Relaxed structures: Fm-3m TiC(100) on P6/mmm YGa2(0001)

5 cells of TiC(100) on 3 of YGa2(0001), with [001] along [11-20]; the film is strained by +0.0% and −3.8% in the plane and +1.1% along its normal. The learned potential PET-MAD placed the film on the substrate, for up to three pairs of terminations. DFT then relaxed up to 6 Å on each side of the interface, with the rest of the substrate held and the rest of the film rigid, and the same atoms of each slab alone.

The interface (30 C, 18 Ga, 30 Ti and 9 Y atoms), relaxed in r2SCAN+rVV10:
87
Lattice="4.1638 0 0 -2.0819 10.8179 0 0 0 38.4" pbc="T T F"
Ga 2.077 1.198 7.576
Ga -0.004 2.399 7.582
Ga -0.005 4.804 7.576
Ga 2.078 6.005 7.582
Ga 2.077 8.41 7.576
Ga -0.004 9.611 7.582
Y 2.082 3.603 9.395
Y 0 7.209 9.395
Y 2.082 10.815 9.395
Ga 2.081 1.201 11.431
Ga -0.001 2.402 11.446
Ga -0.001 4.807 11.431
Ga 2.081 6.008 11.446
Ga 2.081 8.413 11.431
Ga -0.001 9.614 11.446
Y 0.013 0.009 13.441
Y 0.008 7.199 13.44
Y 2.064 3.608 13.451
Ga 2.071 1.212 15.43
Ga 2.068 6.002 15.45
Ga 2.128 8.405 15.534
Ga 0.047 9.628 15.535
Ga -0.023 2.405 15.595
Ga -0.027 4.81 15.587
Y 1.952 3.598 17.538
Y 0.068 7.27 17.468
Y -2.001 10.773 17.464
C 2.671 1.519 19.671
C 2.676 5.786 19.686
C 0.529 7.972 19.798
C -1.556 10.148 19.801
C 0.635 3.652 19.885
Ti 0.588 1.534 20.035
Ti 0.598 5.77 20.043
Ti 2.599 7.98 20.003
Ti 0.512 10.14 20.003
Ti 2.72 3.654 20.15
C 0.576 1.49 22.089
C 2.679 3.653 22.143
C 0.58 5.814 22.091
C -1.526 7.975 22.065
Ti 0.557 7.975 22.136
Ti -1.527 10.149 22.135
C 0.554 10.148 22.064
Ti 2.659 1.478 22.194
Ti 0.597 3.651 22.188
Ti 2.662 5.826 22.195
Ti 0.575 1.481 24.318
C 2.659 1.483 24.281
C 0.581 3.652 24.302
Ti 2.66 3.652 24.328
Ti 0.576 5.823 24.319
C 2.657 5.821 24.282
Ti -1.513 7.988 24.305
C 0.568 7.983 24.276
C -1.513 10.139 24.276
Ti 0.568 10.135 24.305
C 0.575 1.488 26.482
Ti 2.656 1.489 26.47
Ti 0.574 3.652 26.47
C 2.656 3.652 26.482
C 0.575 5.815 26.482
Ti 2.656 5.816 26.47
C -1.507 7.979 26.482
Ti 0.574 7.98 26.47
Ti -1.508 10.143 26.47
C 0.575 10.142 26.482
Ti 0.575 1.49 28.633
Ti 2.656 3.653 28.633
Ti 0.575 5.817 28.633
Ti -1.507 7.981 28.633
Ti 0.575 10.144 28.633
C 2.655 1.487 28.654
C 0.573 3.651 28.654
C 2.655 5.814 28.654
C 0.573 7.978 28.654
C -1.509 10.142 28.654
Ti 2.657 1.488 30.746
Ti 0.575 3.652 30.746
Ti 2.657 5.815 30.746
Ti 0.575 7.979 30.746
Ti -1.507 10.142 30.746
C 0.575 1.489 30.854
C 2.657 3.652 30.854
C 0.575 5.816 30.854
C -1.507 7.979 30.854
C 0.575 10.143 30.854

The strained slab of Fm-3m TiC(100) alone (30 C and 30 Ti atoms), relaxed in r2SCAN+rVV10:
60
Lattice="4.1638 0 0 -2.0819 10.8179 0 0 0 24" pbc="T T F"
C 2.66 1.49 6.522
C 0.578 3.654 6.522
C 2.66 5.817 6.522
C 0.578 7.981 6.522
C -1.504 10.145 6.522
Ti 0.578 1.49 6.626
Ti 2.66 3.654 6.626
Ti 0.578 5.817 6.626
Ti -1.504 7.981 6.626
Ti 0.578 10.145 6.626
C 0.578 1.49 8.721
C 2.66 3.654 8.721
C 0.578 5.817 8.721
C -1.504 7.981 8.72
C 0.578 10.144 8.72
Ti 2.66 1.49 8.757
Ti 0.578 3.654 8.757
Ti 2.66 5.817 8.757
Ti 0.578 7.981 8.757
Ti -1.504 10.144 8.757
Ti 0.578 1.49 10.918
C 2.66 1.49 10.902
C 0.578 3.654 10.902
Ti 2.66 3.653 10.918
Ti 0.578 5.817 10.918
C 2.66 5.817 10.902
Ti -1.504 7.981 10.918
C 0.578 7.981 10.902
C -1.504 10.144 10.902
Ti 0.578 10.144 10.918
C 0.579 1.49 13.097
Ti 2.66 1.491 13.085
Ti 0.578 3.654 13.085
C 2.661 3.653 13.097
C 0.579 5.817 13.097
Ti 2.66 5.818 13.085
C -1.503 7.98 13.097
Ti 0.578 7.981 13.085
Ti -1.504 10.145 13.085
C 0.579 10.144 13.097
Ti 0.579 1.492 15.248
Ti 2.661 3.655 15.248
Ti 0.579 5.819 15.248
Ti -1.503 7.982 15.248
Ti 0.579 10.146 15.248
C 2.659 1.489 15.269
C 0.578 3.652 15.269
C 2.659 5.816 15.269
C 0.578 7.98 15.269
C -1.504 10.143 15.269
Ti 2.661 1.49 17.361
Ti 0.579 3.653 17.361
Ti 2.661 5.817 17.361
Ti 0.579 7.98 17.361
Ti -1.503 10.144 17.361
C 0.579 1.49 17.469
C 2.661 3.654 17.469
C 0.579 5.817 17.469
C -1.502 7.981 17.469
C 0.579 10.144 17.469

The interface (30 C, 18 Ga, 30 Ti and 9 Y atoms), relaxed in r2SCAN+rVV10:
87
Lattice="4.1638 0 0 -2.0819 10.8179 0 0 0 38.4" pbc="T T F"
Y 2.074 3.603 7.598
Y -0.008 7.209 7.598
Y 2.074 10.814 7.598
Ga 2.079 1.2 9.493
Ga -0.002 2.401 9.5
Ga -0.003 4.806 9.493
Ga 2.08 6.006 9.5
Ga 2.079 8.412 9.493
Ga -0.002 9.612 9.5
Y 2.081 3.603 11.552
Y -0.001 7.209 11.552
Y 2.081 10.815 11.552
Ga 2.082 8.419 13.41
Ga 2.08 1.18 13.479
Ga -0.001 4.793 13.496
Ga 0.001 2.396 13.575
Ga 2.081 6.009 13.635
Ga -0.002 9.6 13.84
Y -0.001 7.123 15.546
Y -0.002 0.181 15.625
Y 2.081 3.502 15.584
Ga -0.005 9.563 16.897
Ga 0.005 4.79 16.994
Ga 2.082 1.031 17.776
Ga 0.002 2.509 17.78
Ga 2.086 5.819 17.802
Ga 2.078 8.555 17.765
C 2.083 0.693 19.83
C 0.001 2.879 19.83
C 2.085 5.086 19.812
C 2.083 9.312 19.78
Ti 0.001 0.688 19.948
Ti 2.085 2.89 19.954
Ti 0.003 5.097 19.965
C 0.002 7.203 19.996
Ti 0 9.305 19.97
Ti 2.084 7.204 20.099
C 0.001 0.7 22.03
C 2.084 2.878 22.028
Ti 2.083 0.699 22.084
Ti 0.002 2.881 22.085
C 0.003 5.028 22.064
Ti 2.084 5.034 22.133
C 2.084 7.201 22.137
C 0.001 9.372 22.06
Ti 2.083 9.366 22.141
Ti 0.002 7.2 22.153
C 2.084 0.716 24.24
C 0.001 2.866 24.239
Ti 0.001 0.717 24.267
Ti 2.084 2.866 24.268
Ti 0.002 5.027 24.277
C 2.083 5.029 24.254
C 0.002 7.2 24.282
Ti 2.084 7.198 24.293
Ti 0.001 9.371 24.28
C 2.084 9.37 24.251
C 0.002 0.708 26.448
Ti 2.083 0.709 26.437
Ti 0.001 2.873 26.437
C 2.084 2.872 26.448
C 0.002 5.035 26.448
Ti 2.083 5.036 26.437
Ti 0.001 7.2 26.437
C 2.084 7.199 26.448
C 0.002 9.363 26.448
Ti 2.083 9.364 26.437
Ti 0.002 0.71 28.6
C 2.083 0.708 28.621
C 0.001 2.871 28.621
Ti 2.084 2.874 28.6
Ti 0.002 5.037 28.6
C 2.083 5.035 28.621
C 0.001 7.198 28.621
Ti 2.084 7.201 28.6
Ti 0.002 9.364 28.6
C 2.083 9.362 28.621
Ti 2.084 0.708 30.713
Ti 0.002 2.872 30.713
Ti 2.084 5.035 30.713
Ti 0.002 7.199 30.713
Ti 2.084 9.363 30.713
C 0.003 0.709 30.821
C 2.085 2.872 30.821
C 0.003 5.036 30.821
C 2.085 7.2 30.821
C 0.003 9.363 30.821
